Relaxed structures from a DFT study of Mo(HF)NF4 adsorbed on Mo/N-terminated β-Mo2N(001)

They can include metastable forms and reference structures, such as a clean host or a free molecule. Learned potentials proposed many of the starting structures, and made any amorphous part.

A slab (F5HMo73N37, net moment 0.7 μB), relaxed in rev-vdW-DF2 with the first 72 atoms held:
116
Lattice="12.0037 0 0 -3.0009 9.0027 0 0 0 27.5" pbc="T T F"
Mo 1.511 1.5 6
Mo 7.512 1.5 6
Mo -1.49 4.501 6
Mo 4.511 4.501 6
Mo 1.51 7.502 6
Mo 7.512 7.502 6
N 0.01 0 6.094
N 6.012 0 6.094
N 3.011 3.001 6.094
N 9.013 3.001 6.094
N 0.01 6.002 6.094
N 6.012 6.002 6.094
Mo 4.511 1.5 6.189
Mo 10.513 1.5 6.189
Mo 1.511 4.501 6.189
Mo 7.512 4.501 6.189
Mo -1.49 7.502 6.189
Mo 4.511 7.502 6.189
Mo 3.011 0 7.997
Mo 9.013 0 7.997
Mo 0.01 3.001 7.997
Mo 6.012 3.001 7.997
Mo 3.011 6.002 7.997
Mo 9.013 6.002 7.997
N 1.511 1.5 8.091
N 7.512 1.5 8.091
N -1.49 4.501 8.091
N 4.511 4.501 8.091
N 1.51 7.502 8.091
N 7.512 7.502 8.091
Mo 0.01 0 8.185
Mo 6.012 0 8.185
Mo 3.011 3.001 8.185
Mo 9.013 3.001 8.185
Mo 0.01 6.002 8.185
Mo 6.012 6.002 8.185
Mo 4.511 1.5 9.993
Mo 10.513 1.5 9.993
Mo 1.511 4.501 9.993
Mo 7.512 4.501 9.993
Mo -1.49 7.502 9.993
Mo 4.511 7.502 9.993
N 3.011 0 10.088
N 9.013 0 10.088
N 0.01 3.001 10.088
N 6.012 3.001 10.088
N 3.011 6.002 10.088
N 9.013 6.002 10.088
Mo 1.511 1.5 10.182
Mo 7.512 1.5 10.182
Mo -1.49 4.501 10.182
Mo 4.511 4.501 10.182
Mo 1.51 7.502 10.182
Mo 7.512 7.502 10.182
Mo 0.01 0 11.99
Mo 6.012 0 11.99
Mo 3.011 3.001 11.99
Mo 9.013 3.001 11.99
Mo 0.01 6.002 11.99
Mo 6.012 6.002 11.99
N 4.511 1.5 12.084
N 10.513 1.5 12.084
N 1.511 4.501 12.084
N 7.512 4.501 12.084
N -1.49 7.502 12.084
N 4.511 7.502 12.084
Mo 3.011 0 12.178
Mo 9.013 0 12.178
Mo 0.01 3.001 12.178
Mo 6.012 3.001 12.178
Mo 3.011 6.002 12.178
Mo 9.013 6.002 12.178
N 3.051 8.943 14.049
N 0.002 0.01 14.056
N 3.018 2.995 14.113
N 8.999 2.992 14.054
Mo 10.486 4.535 14.149
N -0.027 6.023 14.055
N 6.031 5.965 14.05
Mo 1.494 7.509 14.133
Mo 4.526 1.361 14.195
Mo 1.539 1.524 14.165
Mo 7.509 1.477 14.155
Mo 1.505 4.533 14.225
Mo 4.483 4.468 14.178
Mo 7.559 4.539 14.246
Mo 4.568 7.487 14.237
Mo 7.517 7.504 14.158
Mo 10.48 1.472 14.256
Mo -1.507 7.502 14.264
Mo -0.046 2.993 15.969
Mo 9.052 3.011 16.047
Mo 0.057 5.929 16.05
Mo 6.05 6.01 16.043
Mo 9.02 5.992 15.984
Mo 3.022 6.052 15.971
Mo -2.979 8.984 16.046
Mo 0.008 8.982 16.044
Mo 6.042 8.968 15.981
Mo 6.082 0.056 16.127
N 4.137 1.853 16.17
Mo 5.951 2.963 16.203
Mo 2.717 3.297 16.215
N 1.41 1.521 16.282
N 7.64 1.496 16.274
N -1.492 4.524 16.348
N 4.518 4.608 16.305
N 1.531 7.482 16.255
N 7.546 7.486 16.354
Mo 4.812 1.636 18.045
F 3.284 0.243 18.154
F 6.155 0.126 18.263
F 3.208 3.039 18.348
F 6.28 3.02 18.349
H 3.635 2.589 20.03
F 4.324 1.993 20.328

A slab (F5HMo73N37, net moment 0.7 μB), relaxed in rev-vdW-DF2 with the first 72 atoms held:
116
Lattice="12.0037 0 0 -3.0009 9.0027 0 0 0 27.5" pbc="T T F"
Mo 1.511 1.5 6
Mo 7.512 1.5 6
Mo -1.49 4.501 6
Mo 4.511 4.501 6
Mo 1.51 7.502 6
Mo 7.512 7.502 6
N 0.01 0 6.094
N 6.012 0 6.094
N 3.011 3.001 6.094
N 9.013 3.001 6.094
N 0.01 6.002 6.094
N 6.012 6.002 6.094
Mo 4.511 1.5 6.189
Mo 10.513 1.5 6.189
Mo 1.511 4.501 6.189
Mo 7.512 4.501 6.189
Mo -1.49 7.502 6.189
Mo 4.511 7.502 6.189
Mo 3.011 0 7.997
Mo 9.013 0 7.997
Mo 0.01 3.001 7.997
Mo 6.012 3.001 7.997
Mo 3.011 6.002 7.997
Mo 9.013 6.002 7.997
N 1.511 1.5 8.091
N 7.512 1.5 8.091
N -1.49 4.501 8.091
N 4.511 4.501 8.091
N 1.51 7.502 8.091
N 7.512 7.502 8.091
Mo 0.01 0 8.185
Mo 6.012 0 8.185
Mo 3.011 3.001 8.185
Mo 9.013 3.001 8.185
Mo 0.01 6.002 8.185
Mo 6.012 6.002 8.185
Mo 4.511 1.5 9.993
Mo 10.513 1.5 9.993
Mo 1.511 4.501 9.993
Mo 7.512 4.501 9.993
Mo -1.49 7.502 9.993
Mo 4.511 7.502 9.993
N 3.011 0 10.088
N 9.013 0 10.088
N 0.01 3.001 10.088
N 6.012 3.001 10.088
N 3.011 6.002 10.088
N 9.013 6.002 10.088
Mo 1.511 1.5 10.182
Mo 7.512 1.5 10.182
Mo -1.49 4.501 10.182
Mo 4.511 4.501 10.182
Mo 1.51 7.502 10.182
Mo 7.512 7.502 10.182
Mo 0.01 0 11.99
Mo 6.012 0 11.99
Mo 3.011 3.001 11.99
Mo 9.013 3.001 11.99
Mo 0.01 6.002 11.99
Mo 6.012 6.002 11.99
N 4.511 1.5 12.084
N 10.513 1.5 12.084
N 1.511 4.501 12.084
N 7.512 4.501 12.084
N -1.49 7.502 12.084
N 4.511 7.502 12.084
Mo 3.011 0 12.178
Mo 9.013 0 12.178
Mo 0.01 3.001 12.178
Mo 6.012 3.001 12.178
Mo 3.011 6.002 12.178
Mo 9.013 6.002 12.178
N -0.01 0.034 14.049
N -0.03 6.059 14.048
Mo 7.539 1.465 14.149
N 3.004 3.005 14.112
N 9.025 3.009 14.054
N 6.019 5.99 14.056
Mo 1.526 7.494 14.131
N 3.048 8.98 14.054
Mo 1.534 1.538 14.171
Mo 4.515 1.466 14.225
Mo 10.463 1.458 14.244
Mo -1.488 4.524 14.154
Mo 4.483 4.475 14.166
Mo 1.487 4.63 14.2
Mo -1.547 7.514 14.238
Mo 7.509 7.5 14.158
Mo 7.545 4.531 14.257
Mo 4.529 7.503 14.264
Mo 9.008 0.011 15.986
Mo 5.966 0.072 16.048
Mo 6.066 3.009 15.969
Mo 8.971 2.991 16.047
Mo 3.009 6.022 16.047
Mo 5.998 6.023 16.047
Mo 8.984 6.037 15.983
Mo 0 8.956 15.967
Mo 8.973 9.001 16.042
Mo -0.063 5.939 16.126
Mo 3.301 2.716 16.222
Mo 0.088 3.053 16.214
N 1.89 4.157 16.172
N 1.505 1.397 16.297
N 7.513 1.477 16.348
N 4.615 4.483 16.282
N 10.39 4.498 16.278
N 1.486 7.521 16.251
N 7.481 7.518 16.353
Mo 1.217 4.358 18.069
F 2.727 5.763 18.154
F 2.791 2.983 18.293
F -0.141 5.876 18.253
F -0.272 2.965 18.453
H 0.135 3.459 20.107
F 0.794 4.113 20.349

A slab (F5HMo73N37), relaxed in rev-vdW-DF2 with the first 72 atoms held:
116
Lattice="12.0037 0 0 -3.0009 9.0027 0 0 0 27.5" pbc="T T F"
Mo 1.511 1.5 6
Mo 7.512 1.5 6
Mo -1.49 4.501 6
Mo 4.511 4.501 6
Mo 1.51 7.502 6
Mo 7.512 7.502 6
N 0.01 0 6.094
N 6.012 0 6.094
N 3.011 3.001 6.094
N 9.013 3.001 6.094
N 0.01 6.002 6.094
N 6.012 6.002 6.094
Mo 4.511 1.5 6.189
Mo 10.513 1.5 6.189
Mo 1.511 4.501 6.189
Mo 7.512 4.501 6.189
Mo -1.49 7.502 6.189
Mo 4.511 7.502 6.189
Mo 3.011 0 7.997
Mo 9.013 0 7.997
Mo 0.01 3.001 7.997
Mo 6.012 3.001 7.997
Mo 3.011 6.002 7.997
Mo 9.013 6.002 7.997
N 1.511 1.5 8.091
N 7.512 1.5 8.091
N -1.49 4.501 8.091
N 4.511 4.501 8.091
N 1.51 7.502 8.091
N 7.512 7.502 8.091
Mo 0.01 0 8.185
Mo 6.012 0 8.185
Mo 3.011 3.001 8.185
Mo 9.013 3.001 8.185
Mo 0.01 6.002 8.185
Mo 6.012 6.002 8.185
Mo 4.511 1.5 9.993
Mo 10.513 1.5 9.993
Mo 1.511 4.501 9.993
Mo 7.512 4.501 9.993
Mo -1.49 7.502 9.993
Mo 4.511 7.502 9.993
N 3.011 0 10.088
N 9.013 0 10.088
N 0.01 3.001 10.088
N 6.012 3.001 10.088
N 3.011 6.002 10.088
N 9.013 6.002 10.088
Mo 1.511 1.5 10.182
Mo 7.512 1.5 10.182
Mo -1.49 4.501 10.182
Mo 4.511 4.501 10.182
Mo 1.51 7.502 10.182
Mo 7.512 7.502 10.182
Mo 0.01 0 11.99
Mo 6.012 0 11.99
Mo 3.011 3.001 11.99
Mo 9.013 3.001 11.99
Mo 0.01 6.002 11.99
Mo 6.012 6.002 11.99
N 4.511 1.5 12.084
N 10.513 1.5 12.084
N 1.511 4.501 12.084
N 7.512 4.501 12.084
N -1.49 7.502 12.084
N 4.511 7.502 12.084
Mo 3.011 0 12.178
Mo 9.013 0 12.178
Mo 0.01 3.001 12.178
Mo 6.012 3.001 12.178
Mo 3.011 6.002 12.178
Mo 9.013 6.002 12.178
N 0.011 0.006 14.044
N 0.012 6.001 14.048
N 6.015 0.005 14.058
Mo 1.526 1.503 14.089
N 3.015 2.999 14.061
N 9.011 3.001 14.061
Mo -1.503 4.52 14.141
Mo 4.52 4.501 14.083
N 6.024 6.015 14.053
Mo 1.529 7.478 14.118
Mo 7.512 1.499 14.168
Mo 7.518 7.518 14.171
Mo 4.507 1.524 14.271
Mo 10.509 1.489 14.269
Mo 1.533 4.49 14.284
Mo 7.509 4.498 14.261
Mo -1.517 7.5 14.268
Mo 4.5 7.495 14.261
Mo 6.008 0 16.046
Mo 8.991 0 15.963
Mo -0.02 3.045 15.958
Mo 6.032 3.008 15.952
Mo -0.018 6.01 16.034
Mo 3.035 6.013 15.953
Mo 5.991 5.989 16.044
Mo 9.002 5.989 15.962
Mo 0.071 8.993 16.007
Mo 8.985 2.981 16.05
Mo 8.9 8.9 16.091
N 1.396 1.432 16.166
Mo 3.018 3.017 16.166
N 4.523 4.482 16.226
N 10.463 4.525 16.296
N 1.544 7.445 16.272
N 7.5 1.489 16.35
N 7.427 7.439 16.35
N 3.008 0.225 18.033
F 0.134 2.987 17.975
F 0.205 0.195 18.125
Mo 1.865 1.507 18.202
F 3.119 3.128 18.269
F 1.446 1.781 20.054
H -0.274 1.822 20.432
F 10.787 1.809 20.515

A slab (F5HMo73N37, net moment 0.9 μB), relaxed in rev-vdW-DF2 with the first 72 atoms held:
116
Lattice="12.0037 0 0 -3.0009 9.0027 0 0 0 27.5" pbc="T T F"
Mo 1.511 1.5 6
Mo 7.512 1.5 6
Mo -1.49 4.501 6
Mo 4.511 4.501 6
Mo 1.51 7.502 6
Mo 7.512 7.502 6
N 0.01 0 6.094
N 6.012 0 6.094
N 3.011 3.001 6.094
N 9.013 3.001 6.094
N 0.01 6.002 6.094
N 6.012 6.002 6.094
Mo 4.511 1.5 6.189
Mo 10.513 1.5 6.189
Mo 1.511 4.501 6.189
Mo 7.512 4.501 6.189
Mo -1.49 7.502 6.189
Mo 4.511 7.502 6.189
Mo 3.011 0 7.997
Mo 9.013 0 7.997
Mo 0.01 3.001 7.997
Mo 6.012 3.001 7.997
Mo 3.011 6.002 7.997
Mo 9.013 6.002 7.997
N 1.511 1.5 8.091
N 7.512 1.5 8.091
N -1.49 4.501 8.091
N 4.511 4.501 8.091
N 1.51 7.502 8.091
N 7.512 7.502 8.091
Mo 0.01 0 8.185
Mo 6.012 0 8.185
Mo 3.011 3.001 8.185
Mo 9.013 3.001 8.185
Mo 0.01 6.002 8.185
Mo 6.012 6.002 8.185
Mo 4.511 1.5 9.993
Mo 10.513 1.5 9.993
Mo 1.511 4.501 9.993
Mo 7.512 4.501 9.993
Mo -1.49 7.502 9.993
Mo 4.511 7.502 9.993
N 3.011 0 10.088
N 9.013 0 10.088
N 0.01 3.001 10.088
N 6.012 3.001 10.088
N 3.011 6.002 10.088
N 9.013 6.002 10.088
Mo 1.511 1.5 10.182
Mo 7.512 1.5 10.182
Mo -1.49 4.501 10.182
Mo 4.511 4.501 10.182
Mo 1.51 7.502 10.182
Mo 7.512 7.502 10.182
Mo 0.01 0 11.99
Mo 6.012 0 11.99
Mo 3.011 3.001 11.99
Mo 9.013 3.001 11.99
Mo 0.01 6.002 11.99
Mo 6.012 6.002 11.99
N 4.511 1.5 12.084
N 10.513 1.5 12.084
N 1.511 4.501 12.084
N 7.512 4.501 12.084
N -1.49 7.502 12.084
N 4.511 7.502 12.084
Mo 3.011 0 12.178
Mo 9.013 0 12.178
Mo 0.01 3.001 12.178
Mo 6.012 3.001 12.178
Mo 3.011 6.002 12.178
Mo 9.013 6.002 12.178
N 3.019 9.001 14.031
N 3.008 2.997 14.059
N 9.016 2.998 14.063
Mo 4.506 4.507 14.096
N 0.001 6.007 14.052
N 6.02 6 14.052
Mo 1.508 7.516 14.127
N -2.992 9.001 14.063
Mo 1.517 1.526 14.173
Mo 7.5 1.497 14.159
Mo -1.504 4.515 14.16
Mo 7.557 4.541 14.248
Mo 7.511 7.498 14.163
Mo 4.52 1.474 14.257
Mo 10.517 1.499 14.266
Mo 1.526 4.49 14.264
Mo -1.496 7.498 14.268
Mo 4.495 7.502 14.271
Mo 9.023 0.011 15.974
Mo -0.003 2.995 15.986
Mo 5.921 2.968 16.024
Mo 0.03 5.935 16.041
Mo 2.984 5.993 15.955
Mo 6.052 6.042 16.046
Mo 9.003 6 15.98
Mo -0.011 8.983 15.991
Mo 11.993 0.014 16.053
Mo 3.116 2.918 16.106
Mo 9.026 3.008 16.055
Mo 3.036 8.975 16.101
N 4.5 4.612 16.193
N 1.489 7.488 16.243
N 1.482 1.527 16.306
N 7.532 1.501 16.29
N -1.502 4.509 16.346
N 7.534 7.521 16.356
N 4.728 2.433 17.624
F 3.002 0.011 18.114
F 5.916 0.013 18.235
Mo 4.377 1.315 18.921
H 2.371 7.975 19.807
F 2.918 2.011 19.886
F 5.632 1.852 20.222
F 1.594 8.246 20.275
